Relaxed structures: Fm-3m TiC(100) on P63/mmc Ru(10-10)

6 cells of TiC(100) on 5 of Ru(10-10), with [001] along [0001]; the film is strained by +4.0% and −1.4% in the plane and −0.4% along its normal. The learned potential PET-MAD placed the film on the substrate, for up to three pairs of terminations. DFT then relaxed up to 6 Å on each side of the interface, with the rest of the substrate held and the rest of the film rigid, and the same atoms of each slab alone.

The interface (36 C, 50 Ru and 36 Ti atoms), relaxed in r2SCAN+rVV10:
122
Lattice="0 4.2669 0 -13.4958 0 0 0 0 35.84" pbc="T T F"
Ru -10.796 3.196 6.636
Ru -8.097 3.196 6.636
Ru -5.397 3.196 6.636
Ru -2.698 3.196 6.636
Ru 0.001 3.196 6.636
Ru -12.144 1.063 7.298
Ru -9.445 1.063 7.298
Ru -6.746 1.063 7.298
Ru -4.047 1.063 7.298
Ru -1.348 1.063 7.298
Ru -12.147 3.199 8.821
Ru -9.448 3.199 8.821
Ru -6.749 3.199 8.821
Ru -4.05 3.199 8.821
Ru -1.35 3.199 8.821
Ru -10.797 1.065 9.591
Ru -8.098 1.065 9.591
Ru -5.399 1.065 9.591
Ru -2.699 1.065 9.591
Ru 0 1.065 9.591
Ru -10.797 3.2 11.175
Ru -8.098 3.2 11.175
Ru -5.399 3.2 11.175
Ru -2.7 3.2 11.175
Ru -0.001 3.2 11.175
Ru -12.149 1.074 11.938
Ru -9.449 1.07 11.933
Ru -6.749 1.067 11.936
Ru -4.048 1.063 11.934
Ru -1.349 1.058 11.94
Ru -12.146 3.217 13.524
Ru -9.453 3.208 13.518
Ru -6.75 3.201 13.522
Ru -4.047 3.194 13.519
Ru -1.354 3.181 13.527
Ru -8.098 1.053 14.227
Ru -5.403 1.083 14.229
Ru -2.72 1.047 14.263
Ru -10.781 1.087 14.258
Ru 0 1.065 14.272
Ru -2.7 3.114 15.816
Ru -8.105 3.163 15.821
Ru -5.397 3.246 15.823
Ru -0.003 3.194 15.787
Ru -10.801 3.287 15.816
Ru -1.367 0.881 16.547
Ru -6.753 1.07 16.518
Ru -12.129 1.246 16.544
Ru -9.417 1.04 16.552
Ru -4.089 1.104 16.555
C -7.967 2.155 17.888
C -5.557 4.255 17.9
C -10.137 0.013 18.369
C -3.395 2.132 18.384
C -1.14 0.038 18.506
C -12.395 2.111 18.498
Ti -5.529 2.216 18.514
Ti -7.997 4.194 18.511
Ti -10.278 2.188 18.593
Ti -1.093 2.195 18.616
Ti -12.448 4.221 18.615
Ti -3.258 4.226 18.598
C -5.656 2.148 20.588
C -10.135 2.15 20.647
C -7.879 4.265 20.586
Ti -10.146 0.023 20.673
Ti -5.649 0.017 20.71
Ti -1.135 0.021 20.703
Ti -12.4 2.127 20.701
Ti -7.885 2.129 20.71
Ti -3.389 2.124 20.676
C -1.143 2.149 20.685
C -12.391 4.266 20.684
C -3.4 4.264 20.651
Ti -12.387 0.008 22.816
C -10.132 0.01 22.787
Ti -7.898 0.005 22.815
C -5.646 0.006 22.765
Ti -3.391 0.007 22.812
C -1.15 0.009 22.81
C -12.385 2.138 22.809
Ti -10.144 2.14 22.811
C -7.89 2.141 22.765
Ti -5.637 2.142 22.815
C -3.404 2.137 22.79
Ti -1.148 2.14 22.817
Ti -10.143 0.007 24.948
Ti -5.644 0.007 24.948
Ti -1.146 0.007 24.948
Ti -12.392 2.141 24.948
Ti -7.894 2.141 24.948
Ti -3.395 2.141 24.948
C -12.389 0.006 24.956
C -7.89 0.006 24.956
C -3.392 0.006 24.956
C -10.14 2.139 24.956
C -5.641 2.139 24.956
C -1.143 2.139 24.956
Ti -12.39 0.007 27.084
C -10.143 0.006 27.099
Ti -7.891 0.007 27.084
C -5.644 0.006 27.099
Ti -3.393 0.007 27.084
C -1.146 0.006 27.099
C -12.392 2.14 27.099
Ti -10.14 2.14 27.084
C -7.894 2.14 27.099
Ti -5.642 2.14 27.084
C -3.395 2.14 27.099
Ti -1.143 2.14 27.084
Ti -10.141 0.006 29.162
Ti -5.642 0.006 29.162
Ti -1.144 0.006 29.162
Ti -12.39 2.14 29.162
Ti -7.892 2.14 29.162
Ti -3.393 2.14 29.162
C -12.39 0.007 29.257
C -7.892 0.007 29.257
C -3.393 0.007 29.257
C -10.141 2.14 29.257
C -5.643 2.14 29.257
C -1.144 2.14 29.257

The strained slab of Fm-3m TiC(100) alone (36 C and 36 Ti atoms), relaxed in r2SCAN+rVV10:
72
Lattice="0 4.2669 0 -13.4958 0 0 0 0 24" pbc="T T F"
C -10.15 0.01 6.613
C -5.651 0.01 6.613
C -1.153 0.01 6.613
C -12.399 2.144 6.613
C -7.901 2.144 6.613
C -3.402 2.144 6.613
Ti -12.398 0.01 6.708
Ti -7.899 0.01 6.708
Ti -3.4 0.01 6.708
Ti -10.148 2.144 6.708
Ti -5.65 2.144 6.708
Ti -1.151 2.144 6.708
C -12.398 0.01 8.765
Ti -10.149 0.01 8.796
C -7.899 0.01 8.765
Ti -5.65 0.01 8.796
C -3.401 0.01 8.765
Ti -1.152 0.01 8.796
Ti -12.398 2.144 8.796
C -10.149 2.144 8.765
Ti -7.9 2.144 8.796
C -5.65 2.144 8.765
Ti -3.401 2.144 8.796
C -1.152 2.144 8.765
Ti -12.398 0.01 10.93
C -10.149 0.01 10.915
Ti -7.899 0.01 10.93
C -5.651 0.01 10.915
Ti -3.401 0.01 10.93
C -1.152 0.01 10.915
C -12.399 2.143 10.915
Ti -10.149 2.144 10.93
C -7.9 2.143 10.915
Ti -5.65 2.144 10.93
C -3.401 2.143 10.915
Ti -1.151 2.144 10.93
C -12.396 0.009 13.081
Ti -10.15 0.011 13.073
C -7.897 0.009 13.081
Ti -5.651 0.011 13.073
C -3.399 0.009 13.081
Ti -1.153 0.011 13.073
Ti -12.399 2.144 13.073
C -10.147 2.143 13.081
Ti -7.901 2.144 13.073
C -5.648 2.143 13.081
Ti -3.402 2.144 13.073
C -1.15 2.143 13.081
Ti -12.397 0.01 15.209
C -10.15 0.01 15.224
Ti -7.898 0.01 15.209
C -5.652 0.01 15.224
Ti -3.4 0.01 15.209
C -1.153 0.01 15.224
C -12.399 2.143 15.224
Ti -10.148 2.144 15.209
C -7.901 2.143 15.224
Ti -5.649 2.144 15.209
C -3.402 2.143 15.224
Ti -1.15 2.144 15.209
Ti -10.148 0.009 17.287
Ti -5.649 0.009 17.287
Ti -1.151 0.009 17.287
Ti -12.397 2.143 17.287
Ti -7.899 2.143 17.287
Ti -3.4 2.143 17.287
C -12.398 0.01 17.383
C -7.899 0.01 17.383
C -3.4 0.01 17.383
C -10.148 2.144 17.383
C -5.65 2.144 17.383
C -1.151 2.144 17.383
